Relaxed surfaces of CaNaNi2Ti8N12 (Pmma)

Miller indices refer to the conventional cell with roughly a = 32.0 Å, b = 3.0 Å, c = 5.3 Å. A slab's termination, or an adsorbate's site, needn't be the most stable one. Unless it was free, the lattice is the bulk crystal's, which may come from another functional.

A (100) slab (4 Ca, 48 N, 4 Na, 8 Ni and 32 Ti atoms), relaxed in r2SCAN:
96
Lattice="5.2646 0 0 0 6.0774 0 0 0 47.0189" pbc="T T F"
Na 2.557 4.084 7.495
Ca 5.246 0.176 7.668
N 0.86 1.51 9.236
N 0.871 4.623 9.161
N 3.55 6.062 9.194
N 3.499 3.035 9.281
Ti 1.733 3.008 10.125
Ti 4.355 1.585 10.223
Ti 4.385 4.553 10.176
Ti 1.805 6.066 10.175
N 2.631 1.529 11.454
N 0.003 3.041 11.455
N 2.632 4.586 11.462
N 0.012 6.066 11.505
Ti 0.873 1.512 12.809
Ti 3.491 3.05 12.835
Ti 0.873 4.58 12.777
Ti 3.519 6.073 12.833
N 1.752 0.002 13.706
N 4.393 1.531 13.693
N 1.748 3.045 13.693
N 4.398 4.558 13.702
Ni 2.105 0.059 15.512
Ni 4.066 1.534 15.505
Ni 2.093 2.994 15.504
Ni 4.02 4.555 15.507
N 1.75 0.003 17.318
N 4.399 1.526 17.316
N 1.75 3.049 17.315
N 4.401 4.564 17.31
Ti 3.505 0.005 18.165
Ti 0.874 1.526 18.204
Ti 3.505 3.046 18.164
Ti 0.87 4.564 18.217
N 0.01 0.006 19.548
N 0.01 3.045 19.548
N 2.637 1.526 19.565
N 2.637 4.564 19.566
Ti 1.792 0.007 20.825
Ti 4.39 1.526 20.778
Ti 1.792 3.044 20.824
Ti 4.388 4.564 20.784
N 3.53 0.006 21.81
N 3.53 3.045 21.81
N 0.874 1.525 21.854
N 0.874 4.564 21.855
Ca 0 0.006 23.51
Na 2.633 1.525 23.509
Ca 0 3.045 23.509
Na 2.632 4.564 23.51
N 1.734 0.006 25.209
N 4.39 1.526 25.164
N 1.735 3.045 25.209
N 4.39 4.564 25.165
Ti 3.472 0.006 26.195
Ti 0.876 1.526 26.235
Ti 3.473 3.046 26.194
Ti 0.875 4.564 26.24
N 5.254 0.007 27.471
N 2.628 1.525 27.453
N 5.254 3.044 27.471
N 2.627 4.565 27.454
Ti 4.394 1.526 28.801
Ti 4.39 4.565 28.815
Ti 1.759 0.008 28.855
Ti 1.759 3.043 28.854
N 3.515 0.01 29.704
N 0.863 1.525 29.708
N 3.514 3.041 29.701
N 0.866 4.565 29.703
Ni 1.245 1.517 31.512
Ni 3.16 3.098 31.507
Ni 1.199 4.574 31.514
Ni 3.171 6.034 31.515
N 3.516 0.007 33.326
N 0.867 1.521 33.317
N 3.513 3.041 33.313
N 0.871 4.571 33.326
Ti 1.774 0.013 34.184
Ti 4.391 1.542 34.242
Ti 1.746 3.035 34.186
Ti 4.391 4.552 34.21
N 5.252 3.028 35.514
N 5.262 0.003 35.564
N 2.633 1.548 35.557
N 2.633 4.569 35.565
Ti 0.88 1.515 36.843
Ti 3.46 3.028 36.844
Ti 0.91 4.625 36.796
Ti 3.532 6.047 36.893
N 1.766 6.074 37.738
N 1.715 3.024 37.825
N 4.404 4.55 37.783
N 4.394 1.586 37.858
Ca 0.02 3.215 39.351
Na 2.709 1.046 39.524

A (100) slab (4 Ca, 48 N, 4 Na, 8 Ni and 32 Ti atoms, net moment 0.7 μB), relaxed in r2SCAN with the first 64 atoms held:
96
Lattice="3.0387 0 0 0 10.5292 0 0 0 45.2132" pbc="T T F"
Ti 1.519 0.877 12.781
Ti 0 3.474 12.822
Ti 1.519 6.141 12.781
Ti 0 8.739 12.822
N 0 1.736 13.81
N 0 7 13.81
N 1.519 4.391 13.854
N 1.519 9.656 13.854
Ca 0 0 15.51
Na 1.519 2.632 15.51
Ca 0 5.265 15.51
Na 1.519 7.897 15.51
N 1.519 0.873 17.165
N 0 3.529 17.21
N 1.519 6.138 17.165
N 0 8.794 17.21
Ti 0 1.791 18.197
Ti 1.519 4.388 18.239
Ti 0 7.055 18.197
Ti 1.519 9.653 18.239
N 0 0.01 19.469
N 1.519 2.637 19.451
N 0 5.275 19.469
N 1.519 7.902 19.451
Ti 1.519 0.875 20.818
Ti 1.519 6.139 20.818
Ti 0 3.509 20.851
Ti 0 8.773 20.851
N 0 1.754 21.7
N 1.519 4.399 21.704
N 0 7.018 21.7
N 1.519 9.663 21.704
Ni 0 2.078 23.509
Ni 1.519 4.059 23.509
Ni 0 7.343 23.509
Ni 1.519 9.323 23.509
N 0 1.754 25.319
N 1.519 4.399 25.315
N 0 7.018 25.319
N 1.519 9.663 25.315
Ti 1.519 0.875 26.201
Ti 0 3.509 26.168
Ti 1.519 6.139 26.201
Ti 0 8.773 26.168
N 0 0.01 27.55
N 0 5.275 27.55
N 1.519 2.637 27.568
N 1.519 7.902 27.568
Ti 0 1.791 28.822
Ti 1.519 4.388 28.78
Ti 0 7.055 28.822
Ti 1.519 9.653 28.78
N 0 3.529 29.809
N 0 8.794 29.809
N 1.519 0.873 29.854
N 1.519 6.138 29.854
Ca 0 0 31.509
Na 1.519 2.632 31.509
Ca 0 5.265 31.509
Na 1.519 7.897 31.509
N 0 1.736 33.209
N 1.519 4.391 33.164
N 0 7 33.209
N 1.519 9.656 33.164
Ni 0 4.466 7.523
Ni 1.519 6.285 7.534
Ni 0 8.074 7.59
Ni 1.519 2.604 8.396
N 0 3.511 9.123
N 1.519 0.892 9.268
N 0 8.801 9.262
N 1.519 6.156 9.371
Ti 1.519 9.725 10.149
Ti 0 1.712 10.222
Ti 1.519 4.44 10.241
Ti 0 7.09 10.212
N 0 0.002 11.521
N 0 5.231 11.532
N 1.519 2.635 11.554
N 1.519 7.903 11.559
Ti 0 3.47 34.238
Ti 0 8.735 34.238
Ti 1.519 0.87 34.275
Ti 1.519 6.135 34.275
N 1.519 2.633 35.401
N 0 5.254 35.424
N 1.519 7.897 35.401
N 0 10.518 35.424
Ti 0 1.748 36.917
Ti 1.519 4.386 36.905
Ti 0 7.013 36.917
Ti 1.519 9.651 36.905
N 1.519 0.875 37.657
N 0 3.505 37.65
N 1.519 6.139 37.657
N 0 8.77 37.65
